Relaxed structures: Fm-3m Pt(110) on R-3m TlBiTe2(0001)

10 cells of Pt(110) on 6 of TlBiTe2(0001), with [3-32] along [1-210]; the film is strained by −0.3% and −2.3% in the plane and +2.4% along its normal. The learned potential PET-MAD placed the film on the substrate, for up to three pairs of terminations. DFT then relaxed up to 6 Å on each side of the interface, with the rest of the substrate held and the rest of the film rigid, and the same atoms of each slab alone.

The interface (Bi18Pt90Te36Tl18), relaxed in r2SCAN+rVV10:
162
Lattice="-9.063 0 0 -2.2658 -11.7732 0 0 0 50.4" pbc="T T F"
Tl -9.069 -7.86 7.636
Tl -2.272 -3.936 7.636
Tl -4.538 -0.012 7.636
Te -6.786 -9.154 9.511
Te -2.285 -9.164 9.501
Te -9.052 -5.229 9.511
Te -4.55 -5.24 9.501
Te -6.816 -1.315 9.501
Te -2.254 -1.305 9.511
Bi -9.089 -10.482 11.203
Bi -2.292 -6.558 11.203
Bi -4.558 -2.633 11.203
Bi -4.546 -10.478 11.379
Bi -6.812 -6.553 11.379
Bi -9.078 -2.629 11.379
Te -9.063 -7.849 13.074
Te -4.532 -7.849 13.074
Te -6.797 -3.924 13.074
Te -2.266 -3.924 13.074
Te -4.532 0 13.074
Te 0 0 13.074
Tl -6.797 -9.157 15.207
Tl -2.266 -9.157 15.207
Tl -9.063 -5.232 15.207
Tl -4.532 -5.232 15.207
Tl -6.797 -1.308 15.207
Tl -2.266 -1.308 15.207
Te -9.063 -10.465 17.339
Te -4.532 -10.465 17.339
Te -6.797 -6.541 17.339
Te -2.266 -6.541 17.339
Te -9.063 -2.616 17.339
Te -4.532 -2.616 17.339
Bi -9.063 -7.849 19.108
Bi -4.532 -7.849 19.108
Bi -6.797 -3.924 19.108
Bi -2.266 -3.924 19.108
Bi -4.532 0 19.108
Bi 0 0 19.108
Te -6.797 -9.157 20.877
Te -2.266 -9.157 20.877
Te -9.063 -5.232 20.877
Te -4.532 -5.232 20.877
Te -6.797 -1.308 20.877
Te -2.266 -1.308 20.877
Tl -9.063 -10.465 23.009
Tl -4.532 -10.465 23.009
Tl -6.797 -6.541 23.009
Tl -2.266 -6.541 23.009
Tl -9.063 -2.616 23.009
Tl -4.532 -2.616 23.009
Te -2.292 -11.601 24.981
Te -4.524 -0.123 24.978
Te -4.556 -7.721 25.094
Te -9.096 -7.919 25.216
Te -6.836 -3.974 25.278
Te -2.201 -3.953 25.281
Bi -6.689 -9.382 26.43
Bi -1.591 -1.58 26.895
Bi -7.516 -1.517 26.899
Bi -9.27 -5.587 27.124
Bi -4.814 -4.996 27.225
Bi -2.135 -8.006 27.376
Te -6.714 -6.928 28.641
Tl -7.887 -11.141 28.912
Te -5.297 -2.575 29.012
Tl -2.198 -2.975 29.636
Tl -9.454 -8.243 29.821
Te -8.725 -0.005 30.036
Te -4.928 -10.229 30.13
Te -3.294 -6.628 30.212
Te -8.19 -4.328 30.258
Pt -7.552 -6.774 31.195
Pt -9.232 -10.424 31.439
Pt -2.696 -9.23 31.36
Pt -1.112 -5.643 31.416
Pt -6.01 -3.274 31.41
Pt -1.946 -0.794 31.35
Pt -6.761 -11.482 31.478
Pt -5.181 -7.967 31.464
Pt -3.602 -4.408 31.514
Pt -8.532 -2.07 31.545
Pt -7.229 -9.103 32.791
Pt -9.703 -7.995 32.835
Pt -3.988 -2.056 32.804
Pt -5.621 -5.665 32.872
Pt -8.127 -4.461 32.939
Pt -1.552 -3.219 32.899
Pt -6.457 -0.909 32.885
Pt -11.258 -11.495 33.004
Pt -4.711 -10.312 33.019
Pt -3.098 -6.828 32.988
Pt -7.668 -6.828 34.249
Pt -6.745 -11.507 34.338
Pt -9.198 -10.305 34.321
Pt -1.083 -5.621 34.341
Pt -3.575 -4.421 34.33
Pt -6.039 -3.262 34.27
Pt -1.993 -0.919 34.345
Pt -2.648 -9.148 34.362
Pt -5.185 -7.972 34.362
Pt -8.541 -2.088 34.36
Pt -7.201 -9.15 35.744
Pt -9.677 -7.968 35.735
Pt -5.619 -5.615 35.73
Pt -8.094 -4.461 35.722
Pt -4.028 -2.096 35.735
Pt -6.51 -0.909 35.743
Pt -11.266 -11.5 35.773
Pt -4.707 -10.334 35.772
Pt -3.119 -6.783 35.764
Pt -1.529 -3.267 35.763
Pt -6.742 -11.505 37.171
Pt -9.234 -10.328 37.171
Pt -2.664 -9.151 37.171
Pt -5.156 -7.973 37.171
Pt -7.648 -6.796 37.171
Pt -10.141 -5.619 37.171
Pt -3.57 -4.441 37.171
Pt -6.062 -3.264 37.171
Pt -8.555 -2.087 37.171
Pt -1.984 -0.91 37.171
Pt -11.273 -11.505 38.57
Pt -4.702 -10.328 38.57
Pt -7.194 -9.15 38.57
Pt -9.687 -7.973 38.57
Pt -3.116 -6.796 38.57
Pt -5.608 -5.618 38.57
Pt -8.101 -4.441 38.57
Pt -1.53 -3.264 38.57
Pt -4.022 -2.086 38.57
Pt -6.515 -0.909 38.57
Pt -6.739 -11.504 39.997
Pt -9.232 -10.327 39.997
Pt -2.661 -9.149 39.997
Pt -5.153 -7.972 39.997
Pt -7.646 -6.795 39.997
Pt -10.138 -5.617 39.997
Pt -3.567 -4.44 39.997
Pt -6.06 -3.263 39.997
Pt -8.552 -2.085 39.997
Pt -1.981 -0.908 39.997
Pt -11.268 -11.503 41.496
Pt -4.697 -10.325 41.496
Pt -7.19 -9.148 41.496
Pt -9.682 -7.971 41.496
Pt -3.111 -6.793 41.496
Pt -5.604 -5.616 41.496
Pt -8.096 -4.439 41.496
Pt -1.525 -3.261 41.496
Pt -4.018 -2.084 41.496
Pt -6.51 -0.907 41.496
Pt -6.733 -11.504 42.736
Pt -9.226 -10.326 42.736
Pt -2.655 -9.149 42.736
Pt -5.147 -7.972 42.736
Pt -7.64 -6.795 42.736
Pt -10.132 -5.617 42.736
Pt -3.561 -4.44 42.736
Pt -6.053 -3.263 42.736
Pt -8.546 -2.085 42.736
Pt -1.975 -0.908 42.736

The strained slab of Fm-3m Pt(110) alone (Pt90), relaxed in r2SCAN+rVV10:
90
Lattice="-9.063 0 0 -2.2658 -11.7732 0 0 0 25.6" pbc="T T F"
Pt -6.736 -11.514 7.268
Pt -9.228 -10.337 7.268
Pt -2.658 -9.16 7.268
Pt -5.15 -7.982 7.268
Pt -7.642 -6.805 7.268
Pt -10.135 -5.628 7.268
Pt -3.564 -4.45 7.268
Pt -6.056 -3.273 7.268
Pt -8.549 -2.096 7.268
Pt -1.978 -0.919 7.268
Pt -11.268 -11.514 8.498
Pt -4.697 -10.337 8.498
Pt -7.189 -9.16 8.498
Pt -9.682 -7.982 8.498
Pt -3.111 -6.805 8.498
Pt -5.603 -5.628 8.498
Pt -8.096 -4.45 8.498
Pt -1.525 -3.273 8.498
Pt -4.017 -2.096 8.498
Pt -6.51 -0.919 8.498
Pt -6.737 -11.515 10
Pt -9.23 -10.337 10
Pt -2.659 -9.16 10
Pt -5.151 -7.983 10
Pt -7.644 -6.805 10
Pt -10.136 -5.628 10
Pt -3.565 -4.451 10
Pt -6.058 -3.274 10
Pt -8.55 -2.096 10
Pt -1.979 -0.919 10
Pt -11.269 -11.515 11.387
Pt -4.699 -10.338 11.387
Pt -7.191 -9.16 11.387
Pt -9.683 -7.983 11.387
Pt -3.113 -6.806 11.387
Pt -5.605 -5.628 11.387
Pt -8.097 -4.451 11.387
Pt -1.527 -3.274 11.387
Pt -4.019 -2.096 11.387
Pt -6.511 -0.919 11.387
Pt -6.738 -11.515 12.806
Pt -9.231 -10.338 12.806
Pt -2.66 -9.161 12.806
Pt -5.152 -7.983 12.806
Pt -7.645 -6.806 12.806
Pt -10.137 -5.628 12.806
Pt -3.566 -4.451 12.806
Pt -6.059 -3.274 12.806
Pt -8.551 -2.096 12.806
Pt -1.98 -0.919 12.806
Pt -11.269 -11.515 14.206
Pt -4.698 -10.337 14.206
Pt -7.191 -9.16 14.206
Pt -9.683 -7.983 14.206
Pt -3.112 -6.805 14.206
Pt -5.605 -5.628 14.206
Pt -8.097 -4.451 14.206
Pt -1.526 -3.274 14.206
Pt -4.019 -2.096 14.206
Pt -6.511 -0.919 14.206
Pt -6.736 -11.514 15.633
Pt -9.228 -10.336 15.633
Pt -2.657 -9.159 15.633
Pt -5.15 -7.982 15.633
Pt -7.642 -6.804 15.633
Pt -10.134 -5.627 15.633
Pt -3.564 -4.45 15.633
Pt -6.056 -3.272 15.633
Pt -8.548 -2.095 15.633
Pt -1.978 -0.918 15.633
Pt -11.264 -11.512 17.131
Pt -4.694 -10.335 17.131
Pt -7.186 -9.158 17.131
Pt -9.678 -7.98 17.131
Pt -3.108 -6.803 17.131
Pt -5.6 -5.626 17.131
Pt -8.092 -4.449 17.131
Pt -1.522 -3.271 17.131
Pt -4.014 -2.094 17.131
Pt -6.506 -0.916 17.131
Pt -6.73 -11.514 18.372
Pt -9.222 -10.336 18.372
Pt -2.651 -9.159 18.372
Pt -5.144 -7.982 18.372
Pt -7.636 -6.804 18.372
Pt -10.128 -5.627 18.372
Pt -3.558 -4.449 18.372
Pt -6.05 -3.272 18.372
Pt -8.542 -2.095 18.372
Pt -1.972 -0.918 18.372
